Relaxed point defects in Ti7C6 (R-3)

Each is one defect in a periodic cell, named by the atoms that it adds and removes. Nearby atoms may have rearranged, and its site needn't be the most stable one. Unless it was free, the lattice is the bulk crystal's, which may come from another functional.

Si in place of one Ti atom (C36SiTi41), relaxed in r2SCAN:
78
Lattice="0 9.349 2.5112 -8.0965 4.6745 -2.5112 -8.0965 0 7.5335" pbc="T T T"
Ti -4.043 2.341 -1.25
Ti -7.449 6.409 -1.188
C -3.45 4.078 0.049
C -6.33 5.021 0
C -9.265 6.019 -0.011
C -6.929 8.01 0.002
C -7.522 11.037 0.002
Ti -2.225 2.648 1.183
Ti -5.224 3.758 1.181
Ti -8.743 7.625 1.167
Ti -6.27 9.663 1.185
Ti -9.288 10.774 1.171
Ti -8.092 4.678 1.256
Ti -10.962 5.591 1.329
Ti -5.857 6.708 1.318
Ti -3.407 8.731 1.324
Ti -6.915 12.603 1.325
Si -2.849 5.488 1.402
C -6.917 3.334 2.514
C -9.843 4.339 2.519
C -1.764 4.344 2.503
C -12.722 5.328 2.509
C -4.569 5.343 2.469
C -7.504 6.366 2.51
C -2.323 7.309 2.477
C -10.386 7.357 2.508
C -5.209 8.356 2.504
C -10.97 10.341 2.511
C -2.874 10.336 2.515
C -5.797 11.352 2.516
C -8.676 12.339 2.501
Ti -8.733 2.947 3.7
Ti -14.369 4.99 3.704
Ti -6.24 4.991 3.674
Ti -9.27 6.1 3.695
Ti -12.782 9.956 3.698
Ti -4.688 9.958 3.698
Ti -10.321 11.998 3.7
Ti -5.865 2.029 3.836
Ti -11.499 4.075 3.841
Ti -3.401 4.071 3.84
Ti -12.143 7.014 3.77
Ti -4.049 7.024 3.782
Ti -6.917 7.93 3.835
Ti -9.916 9.038 3.843
Ti -1.822 9.035 3.837
Ti -7.455 11.082 3.835
C -7.514 1.69 5.027
C -10.39 2.684 5.025
C -13.31 3.69 5.023
C -5.213 3.689 5.012
C -10.971 5.669 5.04
C -13.893 6.678 5.027
C -5.798 6.673 5.028
C -8.675 7.66 5.02
C -11.564 8.705 5.028
C -3.466 8.699 5.028
C -14.443 9.692 5.014
C -6.344 9.691 5.017
C -9.265 10.7 5.02
Ti -9.274 1.426 6.208
Ti -12.778 5.285 6.216
Ti -10.322 7.321 6.219
Ti -13.322 8.435 6.208
Ti -5.228 8.439 6.213
Ti -6.913 3.255 6.347
Ti -7.454 6.409 6.349
Ti -8.095 9.353 6.28
Ti -10.964 10.267 6.35
Ti -9.915 4.374 6.361
Ti -13.961 11.38 6.35
C -8.68 2.995 7.531
C -6.928 8.003 7.541
C -9.849 9.002 7.543
C -12.723 10.01 7.532
C -9.297 6.02 7.553
Ti -8.741 7.611 8.717
Ti -8.093 4.68 8.785

Si in place of one C atom (C35SiTi42), relaxed in r2SCAN:
78
Lattice="0 9.349 2.5112 -8.0965 4.6745 -2.5112 -8.0965 0 7.5335" pbc="T T T"
Ti -8.06 9.455 -1.151
Ti -7.375 6.338 -1.087
C -3.489 4.035 0.01
C -6.321 5.006 0.028
C -9.269 6.018 0.02
C -6.907 8.008 0.035
C -7.506 11.062 0.025
Ti -5.223 3.75 1.206
Ti -8.733 7.619 1.198
Ti -6.265 9.666 1.203
Ti -9.28 10.789 1.202
Ti -2.401 2.616 1.305
Ti -8.094 4.671 1.276
Ti -10.959 5.583 1.331
Ti -2.868 5.597 1.334
Ti -3.425 8.731 1.324
Ti -6.908 12.607 1.34
Ti -5.852 6.706 1.353
C -6.922 3.328 2.519
C -9.844 4.332 2.519
C -1.749 4.352 2.541
C -12.722 5.32 2.499
C -4.623 5.329 2.517
C -7.509 6.361 2.528
C -10.382 7.356 2.51
C -2.296 7.36 2.509
C -5.217 8.356 2.514
C -2.901 10.324 2.51
C -10.964 10.35 2.521
C -5.801 11.345 2.521
C -8.672 12.345 2.511
Ti -8.735 2.942 3.701
Ti -14.376 4.991 3.694
Ti -6.266 4.99 3.698
Ti -9.272 6.098 3.695
Ti -4.692 9.946 3.698
Ti -12.762 9.974 3.699
Ti -10.319 12.005 3.699
Ti -5.85 2.012 3.812
Ti -11.517 4.064 3.816
Ti -3.393 4.085 3.844
Ti -12.121 7.009 3.759
Ti -4.042 7.018 3.774
Ti -6.914 7.925 3.843
Ti -9.904 9.043 3.832
Ti -1.815 9.049 3.831
Ti -7.456 11.083 3.836
C -7.499 1.672 4.996
C -10.414 2.667 4.991
C -13.32 3.686 5.016
C -5.174 3.687 4.998
C -10.998 5.685 5.005
C -13.865 6.67 5.025
C -5.796 6.674 5.03
C -8.673 7.662 5.013
C -11.555 8.701 5.02
C -3.464 8.697 5.03
C -14.412 9.708 5.022
C -6.342 9.684 5.013
C -9.261 10.698 5.009
Ti -9.328 1.301 6.093
Ti -6.76 3.267 6.249
Ti -12.789 5.279 6.209
Ti -10.327 7.338 6.202
Ti -13.319 8.441 6.209
Ti -5.224 8.427 6.21
Ti -10.01 4.448 6.277
Ti -8.085 9.344 6.257
Ti -10.985 10.27 6.315
Ti -13.952 11.389 6.346
Ti -7.453 6.397 6.353
Si -8.661 2.988 7.514
C -9.275 6.039 7.531
C -6.923 8.004 7.534
C -9.868 8.988 7.503
C -12.728 10.001 7.529
Ti -8.743 7.624 8.712
Ti -12.151 11.684 8.784
